Relaxed structures: ZnIn2SnP4

In ZnIn2SnP4, every P atom was replaced by As or Sb. Each began in the structure of ZnIn2SnP4, and the atoms and the lattice relaxed within its symmetry.

ZnIn2SnP4 (I-42m), relaxed in PBEsol (our DFT code):
{"group": "I-42m", "cell": {"a": 5.747, "c": 11.538}, "sites": [["In", "4d", 0, 0.5, 0.25], ["P", "8i", 0.2387, 0.2387, 0.8812], ["Sn", "2b", 0, 0, 0.5], ["Zn", "2a", 0, 0, 0]]}

ZnIn2SnP4 (I-42m), relaxed in PBEsol+D3(BJ) (VASP):
{"group": "I-42m", "cell": {"a": 5.695, "c": 11.441}, "sites": [["In", "4d", 0, 0.5, 0.25], ["P", "8i", 0.2379, 0.2379, 0.8811], ["Sn", "2b", 0, 0, 0.5], ["Zn", "2a", 0, 0, 0]]}

ZnIn2SnP4 (I-42m), relaxed in LDA (CP2K):
{"group": "I-42m", "cell": {"a": 5.7, "c": 11.447}, "sites": [["In", "4d", 0, 0.5, 0.25], ["P", "8i", 0.2395, 0.2395, 0.8817], ["Sn", "2b", 0, 0, 0.5], ["Zn", "2a", 0, 0, 0]]}

ZnIn2SnAs4 (I-42m), relaxed in r2SCAN (our DFT code):
{"group": "I-42m", "cell": {"a": 5.984, "c": 12.009}, "sites": [["As", "8i", 0.2392, 0.2392, 0.8806], ["In", "4d", 0, 0.5, 0.25], ["Sn", "2b", 0, 0, 0.5], ["Zn", "2a", 0, 0, 0]]}

ZnIn2SnAs4 (I-42m), relaxed in LDA (CP2K):
{"group": "I-42m", "cell": {"a": 5.912, "c": 11.877}, "sites": [["As", "8i", 0.2388, 0.2388, 0.8812], ["In", "4d", 0, 0.5, 0.25], ["Sn", "2b", 0, 0, 0.5], ["Zn", "2a", 0, 0, 0]]}

ZnIn2SnSb4 (I-42m), relaxed in r2SCAN (our DFT code):
{"group": "I-42m", "cell": {"a": 6.431, "c": 12.91}, "sites": [["In", "4d", 0, 0.5, 0.25], ["Sb", "8i", 0.2377, 0.2377, 0.8799], ["Sn", "2b", 0, 0, 0.5], ["Zn", "2a", 0, 0, 0]]}

ZnIn2SnSb4 (I-42m), relaxed in PBEsol (our DFT code):
{"group": "I-42m", "cell": {"a": 6.392, "c": 12.846}, "sites": [["In", "4d", 0, 0.5, 0.25], ["Sb", "8i", 0.2367, 0.2367, 0.88], ["Sn", "2b", 0, 0, 0.5], ["Zn", "2a", 0, 0, 0]]}

ZnIn2SnSb4 (I-42m), relaxed in PBEsol+D3(BJ) (VASP):
{"group": "I-42m", "cell": {"a": 6.32, "c": 12.706}, "sites": [["In", "4d", 0, 0.5, 0.25], ["Sb", "8i", 0.236, 0.236, 0.8799], ["Sn", "2b", 0, 0, 0.5], ["Zn", "2a", 0, 0, 0]]}

ZnIn2SnSb4 (I-42m), relaxed in LDA (CP2K):
{"group": "I-42m", "cell": {"a": 6.332, "c": 12.724}, "sites": [["In", "4d", 0, 0.5, 0.25], ["Sb", "8i", 0.2375, 0.2375, 0.8802], ["Sn", "2b", 0, 0, 0.5], ["Zn", "2a", 0, 0, 0]]}

ZnIn2SnAs4 (I-42m), held on the lattice of ZnIn2SnP4, relaxed in r2SCAN (our DFT code):
{"group": "I-42m", "cell": {"a": 5.776, "c": 11.589}, "sites": [["As", "8i", 0.2375, 0.2375, 0.8811], ["In", "4d", 0, 0.5, 0.25], ["Sn", "2b", 0, 0, 0.5], ["Zn", "2a", 0, 0, 0]]}

ZnIn2SnAs4 (I-42m), held on the lattice of ZnIn2SnP4, relaxed in PBEsol (our DFT code):
{"group": "I-42m", "cell": {"a": 5.747, "c": 11.537}, "sites": [["As", "8i", 0.2363, 0.2363, 0.8811], ["In", "4d", 0, 0.5, 0.25], ["Sn", "2b", 0, 0, 0.5], ["Zn", "2a", 0, 0, 0]]}

ZnIn2SnAs4 (I-42m), held on the lattice of ZnIn2SnP4, relaxed in LDA (CP2K):
{"group": "I-42m", "cell": {"a": 5.701, "c": 11.448}, "sites": [["As", "8i", 0.2376, 0.2376, 0.8817], ["In", "4d", 0, 0.5, 0.25], ["Sn", "2b", 0, 0, 0.5], ["Zn", "2a", 0, 0, 0]]}
